Relaxed surfaces of Ca3Fe2Zr2SiO12 (I41/acd)

Miller indices refer to the conventional cell with roughly a = 12.9 Å, c = 12.6 Å. A slab's termination, or an adsorbate's site, needn't be the most stable one. Unless it was free, the lattice is the bulk crystal's, which may come from another functional.

A (110) slab (24 Ca, 16 Fe, 96 O, 8 Si and 16 Zr atoms), relaxed in r2SCAN with the first 94 atoms held:
160
Lattice="10.9234 0 0 -3.8122 10.2366 0 0 0 33.5422" pbc="T T F"
O 8.104 4.281 11.754
O 4.469 5.955 11.754
O 5.442 3.131 11.996
O 7.131 7.105 11.996
Ca 10.007 0.637 12.091
O 0.088 2.932 12.103
Fe -0.98 4.475 12.103
Fe 2.629 5.762 12.103
O 1.561 7.304 12.103
Ca 2.566 9.6 12.091
O 7.791 1.376 12.576
O 4.782 8.861 12.576
O 2.933 2.433 12.778
O -1.283 7.803 12.778
Ca 2.731 0 13.218
Si 4.509 2.559 13.218
Ca 6.286 5.118 13.218
Si -2.859 7.677 13.218
O 4.941 1.039 13.658
O -3.291 9.198 13.658
O -0.605 5.015 13.86
O 2.254 5.222 13.86
O 9.984 1.453 14.333
Fe 8.166 1.916 14.333
Ca 0.861 3.196 14.345
Ca 0.788 7.041 14.345
Fe 4.407 8.321 14.333
O 2.589 8.784 14.333
O 4.719 3.634 14.44
O 7.854 6.603 14.44
O 7.705 3.707 14.682
O 4.868 6.53 14.682
O 1.728 1.122 15.188
O -0.079 9.114 15.188
Zr 0 0 15.461
Zr 5.462 0 15.461
Zr -1.906 5.118 15.461
Zr 3.556 5.118 15.461
O 7.19 1.122 15.733
O 5.383 9.114 15.733
O 2.243 3.707 16.24
O -0.594 6.53 16.24
O -0.743 3.634 16.481
O 2.392 6.603 16.481
O 4.522 1.453 16.588
Fe 2.704 1.916 16.589
Ca 6.323 3.196 16.576
Ca 6.25 7.041 16.576
Fe -1.055 8.321 16.589
O -2.873 8.784 16.588
O 4.857 5.015 17.061
O 7.716 5.222 17.061
O 10.402 1.039 17.263
O 2.171 9.198 17.263
Ca 8.193 0 17.703
Si -0.953 2.559 17.703
Ca 0.825 5.118 17.703
Si 2.603 7.677 17.703
O 8.395 2.433 18.144
O 4.178 7.803 18.144
O 2.329 1.376 18.346
O -0.679 8.861 18.346
Ca 4.545 0.637 18.83
O 5.55 2.932 18.819
Fe 4.482 4.475 18.818
Fe 8.091 5.762 18.818
O 7.023 7.304 18.819
Ca -2.896 9.6 18.83
O -0.02 3.131 18.926
O 1.669 7.105 18.926
O 2.642 4.281 19.167
O -0.993 5.955 19.167
O 6.791 0.548 19.674
O 5.782 9.689 19.674
Zr 1.778 2.559 19.946
Zr 7.239 2.559 19.946
Zr -0.128 7.677 19.946
Zr 5.333 7.677 19.946
O 7.688 4.57 20.219
O 4.885 5.666 20.219
O 0.913 0.837 20.725
O 0.736 9.4 20.725
O 3.575 1.987 20.967
O -1.926 8.249 20.967
Fe 9.997 0.643 21.074
O 8.929 2.186 21.074
Ca -0.99 4.482 21.062
Ca 2.639 5.755 21.062
O 3.644 8.051 21.074
Fe 2.576 9.593 21.074
O 1.227 3.742 21.547
O 0.423 6.494 21.547
O 6.084 2.685 21.749
O 6.488 7.552 21.749
O 9.606 1.511 7.688
O 2.967 8.725 7.688
O -1.318 4.177 8.491
O 2.967 6.06 8.491
Ca 8.193 0 8.674
Si 9.918 2.621 8.814
Si 2.655 7.615 8.814
Ca 0.825 5.118 8.932
O 0.6 2.678 9.249
O 1.049 7.559 9.249
O 6.601 3.762 9.447
O 5.972 6.475 9.447
Ca 4.522 4.654 9.639
Ca 8.051 5.583 9.639
O 3.509 2.177 9.766
O -1.86 8.059 9.766
Fe 4.565 0.758 9.983
Fe -2.916 9.479 9.983
O 6.378 0.81 10.091
O 9.059 2.007 10.099
O 3.514 8.229 10.099
O 6.195 9.427 10.091
O 2.219 4.541 10.756
O -0.57 5.695 10.756
Zr 1.787 2.551 10.904
Zr 7.206 2.635 10.881
Zr 5.367 7.601 10.881
Zr -0.138 7.686 10.904
O 1.344 0.503 11.251
O 0.305 9.734 11.251
Ca 2.731 0 22.141
Si 4.505 2.582 22.141
Ca 6.286 5.118 22.137
Si 8.068 7.655 22.141
O 4.077 4.11 22.56
O 8.496 6.126 22.56
O 9.628 0.169 22.869
O 2.945 10.068 22.869
Ca 8.097 1.936 23.256
Fe 0.831 3.142 23.301
Fe 0.818 7.095 23.301
Ca 4.476 8.301 23.256
O 4.216 1.586 23.413
O -2.567 8.651 23.413
O -0.973 3.625 23.541
O 2.622 6.612 23.541
O 1.255 1.353 23.63
O 0.395 8.884 23.63
O 7.325 4.083 24.14
O 5.248 6.154 24.14
Zr 5.364 0.232 24.422
Zr 3.569 4.945 24.363
Zr -1.92 5.291 24.363
Zr -3.715 10.004 24.422
O 1.902 3.853 24.645
O -0.253 6.384 24.645
O 6.771 1.507 25.135
O 5.801 8.729 25.135
Fe 6.158 3.254 25.335
Fe 6.415 6.982 25.335
Ca 2.664 1.772 25.545
Ca -1.014 8.464 25.545
O 4.421 3.731 25.735
O 8.152 6.506 25.735
O 4.167 0.062 25.93
O -2.517 10.174 25.93

A (110) slab (24 Ca, 16 Fe, 96 O, 8 Si and 16 Zr atoms), relaxed in r2SCAN with the first 88 atoms held:
160
Lattice="10.9234 0 0 -3.8122 10.2366 0 0 0 32.9622" pbc="T T F"
O 7.289 3.996 11.723
O 5.284 6.241 11.723
Zr 0 0 11.996
Zr 5.462 0 11.996
Zr -1.906 5.118 11.996
Zr 3.556 5.118 11.996
O 1.827 3.996 12.268
O -0.178 6.241 12.268
O 6.774 1.411 12.775
O 5.799 8.825 12.775
O 9.76 1.485 13.016
O 2.813 8.752 13.016
Ca 2.694 1.923 13.111
Fe 6.313 3.203 13.123
O 4.495 3.665 13.123
O 8.078 6.571 13.123
Fe 6.26 7.034 13.123
Ca -1.045 8.314 13.111
O 4.161 0.104 13.596
O -2.511 10.133 13.596
O -1.385 4.08 13.798
O 3.035 6.157 13.798
Ca 8.193 0 14.238
Si -0.953 2.559 14.238
Ca 0.825 5.118 14.238
Si 2.603 7.677 14.238
O 0.623 2.685 14.679
O 1.027 7.552 14.679
O 6.688 3.742 14.881
O 5.885 6.494 14.881
Fe 4.535 0.643 15.353
O 3.467 2.186 15.353
Ca 4.472 4.482 15.365
Ca 8.101 5.755 15.365
O -1.818 8.051 15.353
Fe -2.886 9.593 15.353
O 9.037 1.987 15.461
O 3.536 8.249 15.461
O 6.375 0.837 15.702
O 6.198 9.4 15.702
O 2.226 4.57 16.209
O -0.577 5.666 16.209
Zr 1.778 2.559 16.481
Zr 7.239 2.559 16.481
Zr -0.128 7.677 16.481
Zr 5.333 7.677 16.481
O 1.329 0.548 16.754
O 0.32 9.689 16.754
O 8.104 4.281 17.26
O 4.469 5.955 17.26
O 5.442 3.131 17.502
O 7.131 7.105 17.502
Ca 10.007 0.637 17.597
O 0.088 2.932 17.609
Fe -0.98 4.475 17.609
Fe 2.629 5.762 17.609
O 1.561 7.304 17.609
Ca 2.566 9.6 17.597
O 7.791 1.376 18.082
O 4.782 8.861 18.082
O 2.933 2.433 18.284
O -1.283 7.803 18.284
Ca 2.731 0 18.724
Si 4.509 2.559 18.724
Ca 6.286 5.118 18.724
Si -2.859 7.677 18.724
O 4.941 1.039 19.164
O -3.291 9.198 19.164
O -0.605 5.015 19.366
O 2.254 5.222 19.366
O 9.984 1.453 19.839
Fe 8.166 1.916 19.839
Fe 4.407 8.321 19.839
O 2.589 8.784 19.839
Ca 0.861 3.196 19.851
O 4.719 3.634 19.946
O 7.854 6.603 19.946
Ca 0.788 7.041 19.851
O 7.705 3.707 20.188
O 4.868 6.53 20.188
O 1.728 1.122 20.694
O -0.079 9.114 20.694
Zr 0 0 20.967
Zr 5.462 0 20.967
Zr -1.906 5.118 20.967
Zr 3.556 5.118 20.967
O 7.19 1.122 21.239
O 5.383 9.114 21.239
O 6.948 1.267 7.218
O 1.352 9.12 7.518
Zr 6.469 3.117 7.738
O 10.674 0.452 7.75
O 5.037 4.483 7.841
Fe 2.942 9.91 8.085
O 7.972 4.148 8.338
O 4.286 8.691 8.455
Ca 2.974 5.122 8.62
Ca 1.459 1.322 8.666
Fe 5.975 9.507 8.675
Ca -0.89 4.972 8.762
O 3.743 1.298 8.905
O -1.706 8.781 8.883
O 1.164 3.748 8.991
O 0.423 6.948 9.147
Zr 0.303 9.109 9.097
O 6.74 7.784 9.357
O 6.032 2.549 9.658
Ca 6.428 5.384 9.782
Si -2.653 7.909 9.9
Si 4.434 2.305 9.996
O 2.331 9.915 10.033
O -2.259 6.319 10.194
O 3.857 3.835 10.267
O 9.443 0.074 10.464
O 2.751 6.461 10.641
O -1.015 3.737 10.745
Ca 8.199 2.026 10.803
Fe 0.84 3.329 10.802
Ca 4.333 8.328 10.817
Fe 0.929 6.892 10.921
O 1.11 1.496 11.01
O 0.393 8.697 11.232
O -2.601 8.727 11.295
O 4.248 1.515 11.394
O 2.342 6.634 21.568
O -0.695 3.609 21.668
O 2.299 3.579 21.73
Fe 2.836 1.773 22.042
O -0.796 6.614 21.952
Ca 6.238 3.21 22.146
Ca 6.293 7.145 22.158
Fe -1.066 8.447 22.16
O -2.921 8.856 22.217
O 4.657 1.343 22.321
O 7.536 5.192 22.498
O 1.951 8.953 22.695
O -0.352 1.201 22.768
O 4.237 4.797 22.93
Si 2.529 7.423 22.966
Si -0.746 2.791 23.062
Ca 8.335 0.266 23.18
O 4.126 7.667 23.304
O 8.647 2.666 23.605
O 2.329 1.829 23.815
Zr 2.21 3.991 23.865
O -0.741 8.866 23.972
O 0.201 3.663 24.08
O 1.837 6.416 24.057
Ca -2.796 10.091 24.2
Ca 4.88 0.004 24.342
Fe 7.882 4.389 24.287
Ca -0.446 6.44 24.296
O 6.192 3.573 24.507
O 6.066 9.267 24.624
Fe 4.849 4.792 24.877
O 3.132 9.601 25.121
O 8.769 5.571 25.212
Zr 4.564 8.235 25.224
O 3.259 4.002 25.444
O 5.043 6.385 25.745

A (100) slab (24 Ca, 16 Fe, 96 O, 8 Si and 16 Zr atoms, net moment 2 μB), relaxed in r2SCAN with the first 64 atoms held:
160
Lattice="12.4642 0 0 0 12.6871 0 0 0 27.7242" pbc="T T F"
O 0.556 1.996 11.723
O 6.788 4.347 11.723
O 11.909 8.34 11.723
O 5.676 10.691 11.723
O 4.324 0.744 11.917
O 10.556 5.6 11.917
O 8.14 7.087 11.917
O 1.908 11.944 11.917
Zr 0 0 12.276
Zr 6.232 0 12.276
Si 1.558 3.172 12.276
Ca 4.674 3.172 12.276
Si 7.79 3.172 12.276
Ca 10.906 3.172 12.276
Zr 0 6.344 12.276
Zr 6.232 6.344 12.276
Ca 1.558 9.515 12.276
Si 4.674 9.515 12.276
Ca 7.79 9.515 12.276
Si 10.906 9.515 12.276
O 10.556 0.744 12.634
O 4.324 5.6 12.634
O 1.908 7.087 12.634
O 8.14 11.944 12.634
O 6.788 1.996 12.829
O 0.556 4.347 12.829
O 5.676 8.34 12.829
O 11.909 10.691 12.829
O 2.56 2.619 13.451
O 8.792 3.725 13.451
O 9.904 8.962 13.451
O 3.672 10.068 13.451
Ca 3.116 0 13.854
Fe 9.348 0 13.871
Fe 3.116 6.344 13.871
Ca 9.348 6.344 13.854
O 0.657 0.334 14.205
O 6.889 6.009 14.205
O 11.807 6.678 14.205
O 5.575 12.353 14.205
O 11.256 2.814 14.704
O 5.024 3.53 14.704
O 1.208 9.157 14.704
O 7.44 9.873 14.704
O 8.691 1.243 15.113
O 2.459 5.101 15.113
O 3.773 7.586 15.113
O 10.005 11.444 15.113
Fe 0 1.577 15.447
Ca 6.232 1.594 15.447
Zr 3.116 3.172 15.447
Zr 9.348 3.172 15.447
Ca 0 4.75 15.447
Fe 6.232 4.767 15.447
Fe 0 7.92 15.447
Ca 6.232 7.937 15.447
Zr 3.116 9.515 15.447
Zr 9.348 9.515 15.447
Ca 0 11.093 15.447
Fe 6.232 11.11 15.447
O 3.773 1.243 15.782
O 10.005 5.101 15.782
O 8.691 7.586 15.782
O 2.459 11.444 15.782
Ca 3.147 12.658 7.68
O 5.416 0.293 7.816
O 6.443 6.854 7.821
O 12.131 5.837 7.89
O 0.934 12.264 7.869
Fe 8.684 0.501 7.99
O 7.733 2.264 8.245
O 1.195 3.475 8.401
O 5.022 9.197 8.405
O 11.262 9.865 8.418
O 10.215 1.383 8.619
O 8.646 11.417 8.621
O 3.855 5.034 8.87
O 2.32 7.692 8.853
Ca 0.077 1.48 9.005
Fe 6.126 1.46 9.006
Ca 6.14 4.893 9.031
Fe 6.202 7.959 9.029
Fe 0.077 11.144 9.014
Fe 0.062 4.753 9.065
Ca 12.462 7.892 9.057
Ca 6.156 11.114 9.09
Zr 3.073 3.341 9.235
Zr 9.463 9.563 9.192
Zr 9.326 3.176 9.251
Zr 3.13 9.358 9.253
O 2.589 1.28 9.403
O 3.718 11.41 9.436
O 8.556 5.006 9.465
O 10.011 7.646 9.521
O 5.067 2.823 9.694
O 7.444 9.151 9.744
O 11.249 3.579 9.811
O 1.231 9.92 9.86
O 6.853 0.29 10.337
O 0.585 5.951 10.333
O 5.686 6.752 10.326
O 11.821 12.359 10.338
Ca 3.103 6.366 10.548
Fe 9.317 6.323 10.609
Ca 9.412 12.638 10.714
Fe 3.114 12.682 10.674
O 8.809 2.573 11.124
O 2.573 3.781 11.147
O 9.887 10.125 11.125
O 3.672 8.884 11.15
O 1.199 2.828 16.146
O 7.444 3.577 16.208
O 11.275 9.134 16.228
O 5.032 9.861 16.167
O 5.484 6.035 16.634
O 0.767 6.644 16.64
O 11.774 0.339 16.686
O 6.934 12.336 16.676
Ca 3.131 6.302 17.012
Fe 9.325 6.334 17.013
Fe 3.11 0.002 17.117
Ca 9.348 12.68 17.247
O 9.937 2.717 17.442
O 3.7 3.839 17.381
O 2.484 8.971 17.386
O 8.755 9.968 17.427
O 12.043 4.373 18.046
O 6.684 8.287 18.033
O 5.601 1.968 18.077
O 1.797 0.78 18.157
O 4.381 11.911 18.237
O 8.064 5.757 18.323
O 10.582 6.919 18.324
Zr 0.091 6.353 18.435
O 0.81 10.825 18.438
Zr 6.076 6.28 18.457
Ca 4.664 9.644 18.546
Zr 6.32 12.652 18.526
Zr 12.356 0.083 18.566
Ca 7.821 3.139 18.58
Si 4.63 3.187 18.636
Si 7.768 9.39 18.636
Ca 10.793 9.525 18.62
Ca 1.671 3.003 18.671
Si 10.92 3.293 18.653
Si 1.568 9.429 18.694
O 7.972 0.907 18.908
O 10.72 11.749 18.85
O 0.355 8.349 19.012
O 5.765 4.345 19.056
O 4.396 7.141 19.076
O 6.795 10.628 19.122
O 11.874 2.06 19.18
O 1.754 5.831 19.383
O 9.961 4.086 19.689
O 8.74 8.637 19.694
O 3.591 2.81 19.754
O 2.639 9.257 19.92
Ca 9.326 6.335 20.004
Fe 2.752 7.323 19.96

A (101) slab (24 Ca, 16 Fe, 96 O, 8 Si and 16 Zr atoms), relaxed in r2SCAN with the first 83 atoms held:
160
Lattice="10.9234 0 0 -3.5556 10.3285 0 0 0 32.6192" pbc="T T F"
O 7.56 1.486 11.772
O 2.514 2.543 12.042
O -1.068 8.143 11.981
O 4.812 8.935 11.956
Ca 2.511 0.167 12.383
Fe 4.354 2.75 12.383
Ca 6.195 5.331 12.383
Fe 8.037 7.914 12.383
O 4.756 0.943 12.724
O -0.871 5.197 12.811
O -3.261 9.708 12.785
O 2.115 5.37 12.994
O 9.802 1.713 13.496
Fe 7.963 2.112 13.501
Ca 0.696 3.399 13.495
Ca 0.733 7.269 13.489
Si 4.38 8.563 13.495
O 2.805 9.008 13.603
O 4.728 4.009 13.723
O 7.577 6.723 13.766
O 4.591 6.969 13.822
O 7.588 3.906 13.903
O -0.04 9.347 14.371
Zr 5.205 0.183 14.606
Zr 10.667 0.183 14.606
O 1.541 1.353 14.615
Zr 3.427 5.347 14.606
Zr 8.889 5.347 14.606
O 5.314 9.342 14.597
O 6.894 1.348 14.841
O -0.733 6.789 15.309
O 2.264 3.725 15.39
O -0.722 3.971 15.446
O 2.126 6.686 15.489
O 4.05 1.686 15.608
Si 2.474 2.131 15.717
Ca 6.121 3.425 15.723
Ca 6.158 7.295 15.717
Fe -1.108 8.583 15.711
O -2.948 8.981 15.716
O 4.74 5.325 16.218
O 10.116 0.987 16.427
O 7.726 5.498 16.401
O 2.098 9.752 16.488
Ca 7.899 0.199 16.829
Fe 9.74 2.781 16.829
Ca 0.66 5.364 16.829
Fe 2.501 7.945 16.829
O 7.922 2.551 17.231
O 4.34 8.152 17.17
O 2.042 1.76 17.256
O -0.705 9.209 17.44
Ca 4.252 0.863 17.94
O 5.255 3.13 17.942
Fe 4.279 4.74 17.947
Si 7.936 6.027 17.94
Ca -2.951 9.897 17.935
O 7.002 7.372 18.049
O -0.207 3.604 18.212
O 1.433 7.181 18.169
O 2.461 4.51 18.349
O -1.412 6.347 18.268
O 5.756 9.952 18.817
O 7.504 4.891 19.043
O 6.462 0.731 19.06
Zr 1.521 2.811 19.052
Zr 6.983 2.811 19.052
Zr -0.257 7.975 19.052
Zr 5.205 7.975 19.052
O 4.654 5.999 19.286
O 0.582 1.111 19.755
O 0.899 9.603 19.836
O 3.249 2.018 19.891
O -1.946 8.77 19.935
O 3.408 8.578 20.054
Fe 9.687 0.882 20.157
O 8.711 2.491 20.162
Ca -1.21 4.759 20.163
Ca 2.438 6.053 20.169
Si 2.474 9.923 20.163
O 0.192 6.742 20.664
O 1 3.862 20.847
O 6.043 3.07 20.872
O 2.883 6.597 7.628
O 1.674 9.905 7.706
O -1.261 4.626 7.896
Ca 0.926 5.253 8.102
Fe 2.239 8.096 8.11
Ca 7.794 0.196 8.215
O 0.858 2.824 8.331
O 0.614 7.476 8.286
O 5.863 6.746 8.541
O 6.628 4 8.617
O 3.599 1.747 8.829
Fe -0.913 3.123 8.778
Ca 4.61 4.916 8.888
Ca 7.979 5.912 8.869
Si 4.653 0.508 8.952
O -1.943 8.191 9.04
O 8.713 1.9 9.212
O 3.551 8.683 9.233
Fe -2.924 9.658 9.273
O 6.168 9.658 9.35
O 6.082 1.079 9.511
O 2.374 4.572 9.834
Zr 2.027 2.536 9.925
Zr 7.026 2.863 10.113
Zr 5.352 7.798 10.055
O 0.511 9.852 10.128
O -0.629 5.847 10.238
Zr -0.212 7.86 10.166
O 1.144 0.707 10.383
O -0.271 3.323 10.919
O 4.365 6.197 10.899
O 5.321 3.54 11.025
O 8.216 4.426 10.976
O 7.07 7.155 11.019
Fe 2.57 5.876 11.23
O 1.583 7.477 11.191
Ca 9.747 0.815 11.298
Si -1.121 4.693 11.269
Ca 2.648 9.85 11.356
O 6.031 7.721 20.962
Ca 6.063 5.369 21.148
Fe 7.867 8.02 21.218
Ca 2.265 0.279 21.346
Fe 4.255 2.727 21.308
O 8.273 6.158 21.645
O 6.301 0.169 21.662
O 3.868 4.595 21.707
O 9.285 0.298 21.905
Si 0.571 3.464 22.358
O 2.366 6.867 22.441
Ca 4.3 8.748 22.402
O -0.984 3.971 22.472
Fe 0.545 7.355 22.452
O 0.8 1.887 22.628
Ca 7.9 2.141 22.558
O -2.761 9.144 22.611
O 3.715 1.597 22.676
O 0.133 9.144 22.907
Zr 5.285 0.086 23.428
Zr 3.267 5.326 23.401
Zr 8.794 5.404 23.373
O 1.524 4.208 23.462
O 7.142 4.28 23.462
O 5.123 6.54 23.582
Zr 10.496 0.474 23.726
O -0.572 6.626 23.789
O 2.869 9.105 24.093
O 6.064 1.732 24.248
Si 6.26 7.424 24.233
O 9.32 1.805 24.282
Ca 2.393 2.233 24.419
Fe 5.7 3.509 24.396
Ca -1.549 8.671 24.42
O 5.932 8.94 24.351
O 7.674 6.865 24.637
O 3.956 4.046 24.807
O 1.271 0.377 24.902

A (001) slab (24 Ca, 16 Fe, 96 O, 8 Si and 16 Zr atoms, net moment 2 μB), relaxed in r2SCAN with the first 68 atoms held:
160
Lattice="12.6871 0 0 0 12.6871 0 0 0 27.4842" pbc="T T F"
O 1.929 0.334 11.527
O 10.758 6.009 11.527
O 4.414 6.678 11.527
O 8.273 12.353 11.527
O 12.134 1.996 11.628
O 0.553 4.347 11.628
O 6.897 8.34 11.628
O 5.791 10.691 11.628
Zr 0 0 12.184
Zr 6.344 0 12.184
Fe 3.172 1.577 12.184
Ca 9.515 1.594 12.184
Ca 3.172 4.75 12.184
Fe 9.515 4.767 12.184
Zr 0 6.344 12.184
Zr 6.344 6.344 12.184
Fe 3.172 7.92 12.184
Ca 9.515 7.937 12.184
Ca 3.172 11.093 12.184
Fe 9.515 11.11 12.184
O 6.897 1.996 12.74
O 5.791 4.347 12.74
O 12.134 8.34 12.74
O 0.553 10.691 12.74
O 4.414 0.334 12.841
O 8.273 6.009 12.841
O 1.929 6.678 12.841
O 10.758 12.353 12.841
O 2.428 2.814 13.392
O 10.259 3.53 13.392
O 3.915 9.157 13.392
O 8.772 9.873 13.392
Ca 0 3.172 13.742
Si 6.344 3.172 13.742
Si 0 9.515 13.742
Ca 6.344 9.515 13.742
O 0.358 0.744 14.092
O 12.329 5.6 14.092
O 5.985 7.087 14.092
O 6.702 11.944 14.092
O 9.181 1.243 14.643
O 3.506 5.101 14.643
O 9.85 7.586 14.643
O 2.838 11.444 14.643
O 5.168 2.619 14.744
O 7.519 3.725 14.744
O 1.176 8.962 14.744
O 11.511 10.068 14.744
Fe 1.595 0 15.3
Ca 4.766 0 15.3
Fe 7.939 0 15.3
Ca 11.109 0 15.3
Zr 3.172 3.172 15.3
Zr 9.515 3.172 15.3
Ca 1.578 6.344 15.3
Fe 4.748 6.344 15.3
Ca 7.921 6.344 15.3
Fe 11.092 6.344 15.3
Zr 3.172 9.515 15.3
Zr 9.515 9.515 15.3
O 11.511 2.619 15.856
O 1.176 3.725 15.856
O 7.519 8.962 15.856
O 5.168 10.068 15.856
O 2.838 1.243 15.957
O 9.85 5.101 15.957
O 3.506 7.586 15.957
O 9.181 11.444 15.957
Si 0 9.515 7.447
Ca 0 3.172 7.726
O 12.317 0.945 7.891
O 0.37 5.398 7.891
O 6.83 7.011 8.035
O 5.857 12.02 8.035
O 2.908 7.576 8.395
O 9.779 11.455 8.395
O 3.426 1.331 8.484
O 9.261 5.012 8.484
O 11.488 9.032 8.481
O 1.199 9.999 8.481
O 7.689 2.291 8.721
O 4.998 4.053 8.721
Fe 11.14 0.019 8.945
Fe 1.547 6.325 8.945
Fe 4.704 0.079 8.956
Fe 7.983 6.265 8.956
Ca 7.857 0.005 9.092
Ca 1.509 0.157 9.099
Ca 11.178 6.187 9.099
Ca 4.83 6.338 9.092
Zr 3.167 9.402 9.146
Zr 9.52 9.629 9.146
Zr 9.33 3.086 9.232
Zr 3.357 3.257 9.232
O 9.211 7.593 9.355
O 3.476 11.437 9.355
O 1.191 2.656 9.619
O 11.496 3.688 9.619
O 5.101 8.957 9.704
O 7.586 10.073 9.704
O 9.97 1.215 9.778
O 2.717 5.128 9.778
O 5.838 0.694 10.275
O 6.849 5.649 10.275
O 0.35 7.088 10.264
O 12.337 11.943 10.264
Ca 6.344 3.172 10.401
Si 0 3.172 10.626
Ca 0 9.515 10.594
Si 6.344 9.515 10.597
O 2.429 9.197 10.971
O 10.258 9.833 10.971
O 3.977 2.836 11.059
O 8.71 3.507 11.059
O 6.654 0.77 16.411
O 6.033 5.573 16.411
O 12.412 6.877 16.547
O 0.276 12.154 16.547
Ca 6.344 3.172 16.776
Si 6.344 9.515 16.833
Si 0 3.172 16.912
O 10.18 9.047 17.206
Ca 0 9.515 17.191
O 2.507 9.984 17.206
O 8.826 2.755 17.314
O 3.861 3.588 17.314
O 0.662 2.004 17.822
O 12.025 4.339 17.822
O 5.863 8.329 17.843
O 6.824 10.702 17.843
O 8.342 6.648 17.875
O 4.345 12.383 17.875
Zr 6.308 0.052 18.196
Ca 2.955 1.561 18.247
Ca 9.732 4.782 18.247
Zr 6.379 6.291 18.196
Zr 12.578 0.051 18.49
Zr 0.109 6.293 18.49
Ca 3.205 8.075 18.516
Ca 9.482 10.955 18.516
Fe 9.577 7.915 18.619
Fe 3.11 11.115 18.619
O 5.847 1.938 18.719
O 6.84 4.405 18.719
O 0.966 8.016 18.653
O 11.721 11.014 18.653
O 10.727 1.017 18.869
O 1.96 5.327 18.869
Fe 9.006 1.68 18.974
Fe 3.681 4.663 18.974
O 8.08 0.03 19.116
O 4.607 6.313 19.116
O 10.889 6.614 19.144
O 1.798 12.416 19.144
O 8.547 9.073 19.607
O 4.14 9.957 19.607
Si 6.344 3.172 19.709
Ca 6.344 9.515 19.788
O 7.797 2.665 20.262
O 4.89 3.678 20.262
